Relaxed crystal structures

Cs2InBi (I41cd), relaxed in r2SCAN+rVV10:
{"group": "I4_1cd", "cell": {"a": 12.119, "c": 20.206}, "sites": [["Cs", "16b", 0.2512, 0.1408, 0.125], ["Cs", "16b", 0.1186, 0.3811, 0.0032], ["In", "16b", 0.1091, 0.0628, 0.9473], ["Bi", "16b", 0.9373, 0.1083, 0.0581]]}

Cs8AuTl6In5 (R-3c), relaxed in r2SCAN+rVV10:
{"group": "R-3c", "cell": {"a": 10.546, "c": 53.122}, "sites": [["Cs", "36f", 0.4005, 0.0244, 0.1884], ["Cs", "12c", 0, 0, 0.0748], ["Tl", "36f", 0.2771, 0.2783, 0.2198], ["In", "18e", 0.1908, 0, 0.25], ["In", "12c", 0, 0, 0.2022], ["Au", "6b", 0, 0, 0]]}

Cs8AuTl3In8 (R-3c), relaxed in r2SCAN+rVV10:
{"group": "R-3c", "cell": {"a": 10.541, "c": 53.773}, "sites": [["Cs", "36f", 0.4018, 0.0244, 0.1878], ["Cs", "12c", 0, 0, 0.0747], ["In", "36f", 0.2697, 0.2703, 0.2211], ["Tl", "18e", 0.2098, 0, 0.25], ["In", "12c", 0, 0, 0.2033], ["Au", "6b", 0, 0, 0]]}

Cs8AuTl6In5 (R-3), relaxed in r2SCAN+rVV10:
{"group": "R-3", "cell": {"a": 10.542, "c": 53.703}, "sites": [["Cs", "18f", 0.401, 0.0248, 0.188], ["Cs", "18f", 0.0248, 0.4016, 0.3122], ["Cs", "6c", 0, 0, 0.0738], ["Cs", "6c", 0, 0, 0.4244], ["Tl", "18f", 0.2776, 0.2791, 0.2199], ["In", "18f", 0.2685, 0.2684, 0.2789], ["Tl", "18f", 0.2093, 0.0005, 0.2499], ["In", "6c", 0, 0, 0.2039], ["In", "6c", 0, 0, 0.2976], ["Au", "3a", 0, 0, 0], ["Au", "3b", 0, 0, 0.5]]}

Cs8AuIn8Ga3 (R-3c), relaxed in r2SCAN+rVV10:
{"group": "R-3c", "cell": {"a": 10.452, "c": 51.776}, "sites": [["Cs", "36f", 0.3994, 0.0227, 0.1896], ["Cs", "12c", 0, 0, 0.0757], ["In", "36f", 0.2647, 0.2674, 0.2213], ["Ga", "18e", 0.1753, 0, 0.25], ["In", "12c", 0, 0, 0.2021], ["Au", "6b", 0, 0, 0]]}

Cs8HgTl4In6 (R-3), no spin, relaxed in r2SCAN+rVV10:
{"group": "R-3", "cell": {"a": 10.488, "c": 53.662}, "sites": [["Cs", "18f", 0.401, 0.0343, 0.1879], ["Cs", "18f", 0.0384, 0.4073, 0.3111], ["Cs", "6c", 0, 0, 0.08], ["Cs", "6c", 0, 0, 0.4184], ["Tl", "18f", 0.2819, 0.285, 0.2209], ["In", "18f", 0.2655, 0.255, 0.2801], ["In", "18f", 0.1973, -0.0029, 0.2486], ["Tl", "6c", 0, 0, 0.1999], ["Hg", "6c", 0, 0, 0.2995]]}

Cs4Rb4AuTl6In5 (R-3), relaxed in r2SCAN+rVV10:
{"group": "R-3", "cell": {"a": 10.386, "c": 52.398}, "sites": [["Rb", "18f", 0.3993, 0.0238, 0.1879], ["Cs", "18f", 0.0256, 0.401, 0.3113], ["Cs", "6c", 0, 0, 0.0773], ["Rb", "6c", 0, 0, 0.4277], ["Tl", "18f", 0.2815, 0.285, 0.2173], ["Tl", "18f", 0.28, 0.2809, 0.2784], ["In", "18f", 0.1958, 0.0015, 0.2478], ["In", "6c", 0, 0, 0.1996], ["In", "6c", 0, 0, 0.2963], ["Au", "3a", 0, 0, 0], ["Au", "3b", 0, 0, 0.5]]}

Cs8AuTl5In6 (R-3c), relaxed in r2SCAN+rVV10:
{"group": "R-3c", "cell": {"a": 10.563, "c": 53.625}, "sites": [["Cs", "36f", 0.4017, 0.0239, 0.1879], ["Cs", "12c", 0, 0, 0.0747], ["In", "36f", 0.2698, 0.2703, 0.2211], ["Tl", "18e", 0.209, 0, 0.25], ["Tl", "12c", 0, 0, 0.2012], ["Au", "6b", 0, 0, 0]]}

Cs8AuTl3In5Ga3 (R-3), relaxed in r2SCAN+rVV10:
{"group": "R-3", "cell": {"a": 10.462, "c": 51.558}, "sites": [["Cs", "18f", 0.3988, 0.023, 0.19], ["Cs", "18f", 0.0223, 0.3977, 0.3103], ["Cs", "6c", 0, 0, 0.0748], ["Cs", "6c", 0, 0, 0.4235], ["Tl", "18f", 0.2724, 0.2763, 0.2199], ["In", "18f", 0.2669, 0.2648, 0.2785], ["Ga", "18f", 0.1714, 0.0003, 0.2499], ["In", "6c", 0, 0, 0.2022], ["In", "6c", 0, 0, 0.2986], ["Au", "3a", 0, 0, 0], ["Au", "3b", 0, 0, 0.5]]}

Cs2Rb6AuTl6In5 (R-3), relaxed in r2SCAN+rVV10:
{"group": "R-3", "cell": {"a": 10.376, "c": 51.589}, "sites": [["Rb", "18f", 0.3997, 0.0237, 0.1879], ["Rb", "18f", 0.0234, 0.401, 0.3121], ["Cs", "6c", 0, 0, 0.0748], ["Cs", "6c", 0, 0, 0.4238], ["Tl", "18f", 0.2827, 0.2832, 0.2188], ["In", "18f", 0.2723, 0.273, 0.28], ["Tl", "18f", 0.2129, 0.0005, 0.2499], ["In", "6c", 0, 0, 0.2019], ["In", "6c", 0, 0, 0.2996], ["Au", "3a", 0, 0, 0], ["Au", "3b", 0, 0, 0.5]]}

Cs8AuTl3In5Ga3 (R3c), relaxed in r2SCAN+rVV10:
{"group": "R3c", "cell": {"a": 10.461, "c": 51.562}, "sites": [["Cs", "18b", 0.3985, 0.0236, 0.19], ["Cs", "18b", 0.0217, 0.3979, 0.3104], ["Cs", "6a", 0, 0, 0.0765], ["Cs", "6a", 0, 0, 0.4252], ["Tl", "18b", 0.2727, 0.2764, 0.2203], ["In", "18b", 0.2668, 0.2645, 0.279], ["Ga", "18b", 0.1713, 0.0001, 0.2504], ["In", "6a", 0, 0, 0.2028], ["In", "6a", 0, 0, 0.2992], ["Au", "6a", 0, 0, 0.0014]]}

Cs8AuTl3In5Ga3 (P63), relaxed in r2SCAN+rVV10:
{"group": "P6_3", "cell": {"a": 10.446, "c": 17.217}, "sites": [["Cs", "6c", 0.0612, 0.3552, 0.07], ["Cs", "6c", 0.0566, 0.3409, 0.4315], ["Cs", "2a", 0, 0, 0.2458], ["Cs", "2b", "1/3", "2/3", 0.2548], ["Tl", "6c", 0.939, 0.6115, 0.1609], ["In", "6c", 0.9324, 0.6006, 0.3368], ["Ga", "6c", 0.8382, 0.3346, 0.2513], ["In", "2b", "2/3", "1/3", 0.1083], ["In", "2b", "2/3", "1/3", 0.3975], ["Au", "2a", 0, 0, 0.0184]]}
